Relaxed point defects in HgZn3O4 (Pmn21)

Each is one defect in a periodic cell, named by the atoms that it adds and removes. Nearby atoms may have rearranged, and its site needn't be the most stable one. Unless it was free, the lattice is the bulk crystal's, which may come from another functional.

One interstitial Na atom (Hg8NaO32Zn24), relaxed in r2SCAN with the lattice free:
65
Lattice="-6.7264 5.8201 5.417 6.6778 5.7701 -5.4235 0.0849 -23.1743 -10.8428" pbc="T T T"
Zn 5.132 -15.444 -13.598
Hg 3.422 -18.357 -13.524
O 4.888 -9.598 -11.624
O 1.876 -15.503 -11.496
O 3.407 -12.59 -11.243
Zn 3.398 -10.654 -10.88
Zn 5.023 -7.758 -10.911
Zn 1.746 -13.627 -10.837
O -1.432 -19.392 -8.889
O -1.462 -13.617 -8.864
O 1.58 -13.6 -8.876
O 3.337 -10.405 -8.922
O 1.567 -7.78 -8.903
O 3.342 -4.638 -8.893
O 0.101 -16.481 -8.597
O 0.045 -10.676 -8.563
Zn -1.564 -15.468 -8.167
Zn 1.684 -9.613 -8.159
Hg -3.268 -18.309 -8.123
Zn 0.063 -12.606 -8.13
Zn -0.017 -6.839 -8.053
Zn 5.015 -3.886 -8.129
Hg 3.523 -6.835 -7.959
O -4.824 -15.492 -6.23
O 0.067 -12.807 -6.163
O -1.672 -9.479 -6.216
O 0.043 -6.921 -6.11
O 1.858 -3.747 -6.14
O -3.332 -12.481 -5.79
O 3.382 -0.902 -5.807
Zn -4.938 -13.758 -5.487
Zn -3.103 -10.47 -5.496
Hg 0.07 -10.692 -5.371
Zn -1.617 -7.696 -5.38
Zn 1.707 -1.93 -5.396
Zn 3.24 1.036 -5.435
Zn 4.979 3.897 -5.373
Hg 0.007 -4.769 -5.349
Na -5.02 -11.541 -4.441
O -1.492 -2.013 -3.536
O -1.472 -7.823 -3.419
O 1.541 -2.073 -3.434
O 1.494 3.74 -3.433
O 3.327 6.985 -3.392
O -0.041 0.88 -3.091
O -0.012 -4.881 -3.034
Zn -1.711 -3.83 -2.841
Zn 1.651 1.894 -2.764
Zn -4.996 -9.546 -2.651
Hg -3.306 -6.712 -2.687
Zn 0.029 -1.066 -2.708
Zn 0.001 4.748 -2.654
O -2.054 -3.595 -0.875
O -4.916 -3.701 -0.775
O 0.024 -1.294 -0.741
O -1.833 2.069 -0.742
O 0.087 4.661 -0.653
O -3.372 -0.836 -0.322
Hg -0.388 6.901 -0.253
Zn -5.036 -1.906 0.028
Hg -0.075 0.854 -0.008
Zn -1.651 3.892 -0.006
Zn -3.358 1.112 0.063
O -3.37 7.006 1.94
Zn -5.03 1.947 2.78
